Relaxed structures: FrMnF3

In FrMnF3, one Mn atom in 6 was replaced by Cr, Fe or Cu. All runs used one cell of 30 atoms, in which the atoms and the lattice relaxed.

FrMnF3 (Pm-3m), spin-polarized, relaxed in HSE06:
{"group": "Pm-3m", "cell": {"a": 4.395}, "sites": [["F", "3c", 0, 0.5, 0.5], ["Fr", "1a", 0, 0, 0], ["Mn", "1b", 0.5, 0.5, 0.5]]}

FrMnF3 (Pm-3m), spin-polarized, relaxed in r2SCAN+rVV10:
{"group": "Pm-3m", "cell": {"a": 4.343}, "sites": [["F", "3c", 0, 0.5, 0.5], ["Fr", "1a", 0, 0, 0], ["Mn", "1b", 0.5, 0.5, 0.5]]}

Cr substituting for Mn in FrMnF3 (Pm-3m), 1 in 6, spin-polarized, relaxed in HSE06:
{"group": "I4/mmm", "cell": {"a": 6.095, "c": 28.871}, "sites": [["Cr", "2b", 0, 0, 0.5], ["F", "4e", 0, 0, 0.0693], ["F", "4e", 0, 0, 0.253], ["F", "4e", 0, 0, 0.3998], ["F", "8h", 0.2314, 0.2314, 0.5], ["F", "16m", 0.2429, 0.2429, 0.1713], ["Fr", "4d", 0, 0.5, 0.25], ["Fr", "8g", 0, 0.5, 0.0851], ["Mn", "2a", 0, 0, 0], ["Mn", "4e", 0, 0, 0.178], ["Mn", "4e", 0, 0, 0.3299]]}

Cr substituting for Mn in FrMnF3 (Pm-3m), 1 in 6, spin-polarized, relaxed in PBEsol:
{"group": "I4/mmm", "cell": {"a": 6.043, "c": 27.915}, "sites": [["Cr", "2b", 0, 0, 0.5], ["F", "4e", 0, 0, 0.0706], ["F", "4e", 0, 0, 0.2533], ["F", "4e", 0, 0, 0.4015], ["F", "8h", 0.231, 0.231, 0.5], ["F", "16m", 0.2424, 0.2424, 0.1703], ["Fr", "4d", 0, 0.5, 0.25], ["Fr", "8g", 0, 0.5, 0.085], ["Mn", "2a", 0, 0, 0], ["Mn", "4e", 0, 0, 0.1762], ["Mn", "4e", 0, 0, 0.3303]]}

Cr substituting for Mn in FrMnF3 (Pm-3m), 1 in 6, spin-polarized, relaxed in r2SCAN:
{"group": "I4/mmm", "cell": {"a": 6.096, "c": 27.619}, "sites": [["Cr", "2b", 0, 0, 0.5], ["F", "4e", 0, 0, 0.0734], ["F", "4e", 0, 0, 0.2522], ["F", "4e", 0, 0, 0.4042], ["F", "8h", 0.2337, 0.2337, 0.5], ["F", "16m", 0.2438, 0.2438, 0.1692], ["Fr", "4d", 0, 0.5, 0.25], ["Fr", "8g", 0, 0.5, 0.0845], ["Mn", "2a", 0, 0, 0], ["Mn", "4e", 0, 0, 0.1728], ["Mn", "4e", 0, 0, 0.3309]]}

Cr substituting for Mn in FrMnF3 (Pm-3m), 1 in 6, spin-polarized, relaxed in r2SCAN+rVV10:
{"group": "I4/mmm", "cell": {"a": 6.084, "c": 26.755}, "sites": [["Cr", "2b", 0, 0, 0.5], ["F", "4e", 0, 0, 0.0777], ["F", "4e", 0, 0, 0.251], ["F", "4e", 0, 0, 0.4081], ["F", "8h", 0.2372, 0.2372, 0.5], ["F", "16m", 0.2456, 0.2456, 0.1677], ["Fr", "4d", 0, 0.5, 0.25], ["Fr", "8g", 0, 0.5, 0.0842], ["Mn", "2a", 0, 0, 0], ["Mn", "4e", 0, 0, 0.1686], ["Mn", "4e", 0, 0, 0.3315]]}

Fe substituting for Mn in FrMnF3 (Pm-3m), 1 in 6, spin-polarized, relaxed in HSE06:
{"group": "I4/mmm", "cell": {"a": 6.218, "c": 26.276}, "sites": [["F", "4e", 0, 0, 0.0849], ["F", "4e", 0, 0, 0.2488], ["F", "4e", 0, 0, 0.4224], ["F", "8h", 0.2469, 0.2469, 0], ["F", "16m", 0.2469, 0.2469, 0.3336], ["Fe", "2b", 0, 0, 0.5], ["Fr", "4d", 0, 0.5, 0.25], ["Fr", "8g", 0, 0.5, 0.0821], ["Mn", "2a", 0, 0, 0], ["Mn", "4e", 0, 0, 0.1662], ["Mn", "4e", 0, 0, 0.3332]]}

Fe substituting for Mn in FrMnF3 (Pm-3m), 1 in 6, spin-polarized, relaxed in PBEsol:
{"group": "I4/mmm", "cell": {"a": 6.14, "c": 25.858}, "sites": [["F", "4e", 0, 0, 0.0851], ["F", "4e", 0, 0, 0.2486], ["F", "4e", 0, 0, 0.4224], ["F", "8h", 0.2457, 0.2457, 0], ["F", "16m", 0.2466, 0.2466, 0.3337], ["Fe", "2b", 0, 0, 0.5], ["Fr", "4d", 0, 0.5, 0.25], ["Fr", "8g", 0, 0.5, 0.0819], ["Mn", "2a", 0, 0, 0], ["Mn", "4e", 0, 0, 0.1662], ["Mn", "4e", 0, 0, 0.3333]]}

Fe substituting for Mn in FrMnF3 (Pm-3m), 1 in 6, spin-polarized, relaxed in r2SCAN:
{"group": "I4/mmm", "cell": {"a": 6.181, "c": 26.086}, "sites": [["F", "4e", 0, 0, 0.0847], ["F", "4e", 0, 0, 0.2491], ["F", "4e", 0, 0, 0.4221], ["F", "8h", 0.2471, 0.2471, 0], ["F", "16m", 0.2472, 0.2472, 0.3336], ["Fe", "2b", 0, 0, 0.5], ["Fr", "4d", 0, 0.5, 0.25], ["Fr", "8g", 0, 0.5, 0.0821], ["Mn", "2a", 0, 0, 0], ["Mn", "4e", 0, 0, 0.1663], ["Mn", "4e", 0, 0, 0.3335]]}

Fe substituting for Mn in FrMnF3 (Pm-3m), 1 in 6, spin-polarized, relaxed in r2SCAN+rVV10:
{"group": "I4/mmm", "cell": {"a": 6.145, "c": 25.902}, "sites": [["F", "4e", 0, 0, 0.0842], ["F", "4e", 0, 0, 0.2495], ["F", "4e", 0, 0, 0.4214], ["F", "8h", 0.248, 0.248, 0], ["F", "16m", 0.2478, 0.2478, 0.3337], ["Fe", "2b", 0, 0, 0.5], ["Fr", "4d", 0, 0.5, 0.25], ["Fr", "8g", 0, 0.5, 0.0822], ["Mn", "2a", 0, 0, 0], ["Mn", "4e", 0, 0, 0.1663], ["Mn", "4e", 0, 0, 0.3337]]}

Cu substituting for Mn in FrMnF3 (Pm-3m), 1 in 6, spin-polarized, relaxed in HSE06:
{"group": "I4/mmm", "cell": {"a": 6.34, "c": 25.888}, "sites": [["Cu", "2b", 0, 0, 0.5], ["F", "4e", 0, 0, 0.0877], ["F", "4e", 0, 0, 0.2486], ["F", "4e", 0, 0, 0.4237], ["F", "8h", 0.2051, 0.2051, 0], ["F", "16m", 0.2447, 0.2447, 0.3337], ["Fr", "4d", 0, 0.5, 0.25], ["Fr", "8g", 0, 0.5, 0.0822], ["Mn", "2a", 0, 0, 0], ["Mn", "4e", 0, 0, 0.1672], ["Mn", "4e", 0, 0, 0.3341]]}

Cu substituting for Mn in FrMnF3 (Pm-3m), 1 in 6, spin-polarized, relaxed in PBEsol:
{"group": "I4/mmm", "cell": {"a": 6.228, "c": 25.612}, "sites": [["Cu", "2b", 0, 0, 0.5], ["F", "4e", 0, 0, 0.0888], ["F", "4e", 0, 0, 0.2482], ["F", "4e", 0, 0, 0.4251], ["F", "8h", 0.2112, 0.2112, 0], ["F", "16m", 0.2435, 0.2435, 0.3335], ["Fr", "4d", 0, 0.5, 0.25], ["Fr", "8g", 0, 0.5, 0.0822], ["Mn", "2a", 0, 0, 0], ["Mn", "4e", 0, 0, 0.1675], ["Mn", "4e", 0, 0, 0.3339]]}

Cu substituting for Mn in FrMnF3 (Pm-3m), 1 in 6, spin-polarized, relaxed in r2SCAN:
{"group": "I4/mmm", "cell": {"a": 6.258, "c": 25.799}, "sites": [["Cu", "2b", 0, 0, 0.5], ["F", "4e", 0, 0, 0.0874], ["F", "4e", 0, 0, 0.2489], ["F", "4e", 0, 0, 0.4244], ["F", "8h", 0.2129, 0.2129, 0], ["F", "16m", 0.2452, 0.2452, 0.3337], ["Fr", "4d", 0, 0.5, 0.25], ["Fr", "8g", 0, 0.5, 0.0821], ["Mn", "2a", 0, 0, 0], ["Mn", "4e", 0, 0, 0.1671], ["Mn", "4e", 0, 0, 0.3343]]}

Cu substituting for Mn in FrMnF3 (Pm-3m), 1 in 6, spin-polarized, relaxed in r2SCAN+rVV10:
{"group": "I4/mmm", "cell": {"a": 6.201, "c": 25.64}, "sites": [["Cu", "2b", 0, 0, 0.5], ["F", "4e", 0, 0, 0.0865], ["F", "4e", 0, 0, 0.2496], ["F", "4e", 0, 0, 0.4235], ["F", "8h", 0.2163, 0.2163, 0], ["F", "16m", 0.2465, 0.2465, 0.3339], ["Fr", "4d", 0, 0.5, 0.25], ["Fr", "8g", 0, 0.5, 0.0821], ["Mn", "2a", 0, 0, 0], ["Mn", "4e", 0, 0, 0.1671], ["Mn", "4e", 0, 0, 0.3349]]}
